Relaxed surfaces of InNNi3 (Pm-3m)

Miller indices refer to the conventional cell with roughly a = 3.8 Å. A slab's termination, or an adsorbate's site, needn't be the most stable one. Unless it was free, the lattice is the bulk crystal's, which may come from another functional.

A (100) slab (3 In, 3 N and 9 Ni atoms), relaxed in r2SCAN with the first 7 atoms held:
15
Lattice="3.8373 0 0 0 3.8373 0 0 0 23.9334" pbc="T T F"
In 0 0 5.705
Ni 1.919 1.919 6.024
N 1.919 1.919 7.847
Ni 1.919 0 7.851
Ni 0 1.919 7.851
In 0 0 9.757
Ni 1.919 1.919 9.757
Ni 1.919 0 11.68
Ni 0 1.919 11.68
N 1.919 1.919 11.678
In 0 0 13.629
Ni 1.919 1.919 13.599
Ni 1.919 0 15.435
Ni 0 1.919 15.435
N 1.919 1.919 15.523

A (100) slab with H added as an adsorbate (1 H, 12 In, 12 N and 36 Ni atoms), relaxed in r2SCAN with the first 32 atoms held:
61
Lattice="7.6747 0 0 0 7.6747 0 0 0 23.9334" pbc="T T F"
N 1.919 1.919 5.913
N 5.756 1.919 5.913
N 1.919 5.756 5.913
N 5.756 5.756 5.913
Ni 1.919 0 6.001
Ni 5.756 0 6.001
Ni 0 1.919 6.001
Ni 3.837 1.919 6.001
Ni 1.919 3.837 6.001
Ni 5.756 3.837 6.001
Ni 0 5.756 6.001
Ni 3.837 5.756 6.001
In 0 0 7.808
In 3.837 0 7.808
Ni 1.919 1.919 7.837
Ni 5.756 1.919 7.837
In 0 3.837 7.808
In 3.837 3.837 7.808
Ni 1.919 5.756 7.837
Ni 5.756 5.756 7.837
Ni 1.919 0 9.757
Ni 5.756 0 9.757
Ni 0 1.919 9.757
N 1.919 1.919 9.757
Ni 3.837 1.919 9.757
N 5.756 1.919 9.757
Ni 1.919 3.837 9.757
Ni 5.756 3.837 9.757
Ni 0 5.756 9.757
N 1.919 5.756 9.757
Ni 3.837 5.756 9.757
N 5.756 5.756 9.757
In 0.005 0.005 11.694
In 3.832 0.006 11.694
Ni 1.919 1.919 11.682
Ni 5.756 1.92 11.675
In 0.006 3.832 11.694
In 3.832 3.832 11.694
Ni 1.92 5.756 11.675
Ni 5.756 5.756 11.671
Ni 1.919 0 13.619
Ni 0 1.919 13.619
N 1.919 1.919 13.595
Ni 3.839 1.919 13.619
N 5.757 1.919 13.586
Ni 1.919 3.839 13.619
Ni 5.757 3.84 13.566
N 1.919 5.757 13.586
Ni 3.84 5.757 13.566
N 5.757 5.757 13.59
Ni 7.673 5.757 13.566
Ni 5.757 7.673 13.566
Ni 5.758 1.919 15.408
Ni 1.919 5.758 15.408
Ni 5.756 5.756 15.427
Ni 1.92 1.92 15.476
In 0.007 0.007 15.742
In 3.833 0.007 15.741
In 0.007 3.833 15.741
In 3.832 3.832 15.74
H 1.921 1.921 16.962

A (100) slab with H added as an adsorbate (1 H, 12 In, 12 N and 36 Ni atoms), relaxed in r2SCAN with the first 28 atoms held:
61
Lattice="7.6747 0 0 0 7.6747 0 0 0 23.9334" pbc="T T F"
In 0 0 5.705
In 3.837 0 5.705
In 0 3.837 5.705
In 3.837 3.837 5.705
Ni 1.919 1.919 6.024
Ni 5.756 1.919 6.024
Ni 1.919 5.756 6.024
Ni 5.756 5.756 6.024
N 1.919 1.919 7.847
N 5.756 1.919 7.847
N 1.919 5.756 7.847
N 5.756 5.756 7.847
Ni 1.919 0 7.851
Ni 5.756 0 7.851
Ni 0 1.919 7.851
Ni 3.837 1.919 7.851
Ni 1.919 3.837 7.851
Ni 5.756 3.837 7.851
Ni 0 5.756 7.851
Ni 3.837 5.756 7.851
In 0 0 9.757
In 3.837 0 9.757
Ni 1.919 1.919 9.757
Ni 5.756 1.919 9.757
In 0 3.837 9.757
In 3.837 3.837 9.757
Ni 1.919 5.756 9.757
Ni 5.756 5.756 9.757
N 1.919 1.919 11.681
Ni 3.84 1.919 11.685
N 5.756 1.919 11.682
Ni 7.672 1.919 11.685
Ni 1.919 3.84 11.685
Ni 5.756 3.84 11.692
N 1.919 5.756 11.682
Ni 3.84 5.756 11.692
N 5.756 5.756 11.684
Ni 7.672 5.756 11.692
Ni 1.919 7.672 11.685
Ni 5.756 7.672 11.692
Ni 1.919 1.919 13.527
In 0.013 0.013 13.641
In 3.825 0.013 13.641
Ni 5.756 1.919 13.603
In 0.013 3.825 13.641
In 3.825 3.825 13.641
Ni 1.919 5.756 13.603
Ni 5.756 5.756 13.612
Ni 5.756 3.84 15.44
Ni 3.84 5.756 15.44
Ni 7.672 5.756 15.44
Ni 5.756 7.672 15.44
Ni 3.849 1.919 15.462
N 5.756 1.919 15.517
Ni 7.663 1.919 15.462
Ni 1.919 3.849 15.462
N 1.919 5.756 15.517
N 5.756 5.756 15.526
Ni 1.919 7.663 15.462
N 1.919 1.919 15.945
H 1.919 1.919 16.971
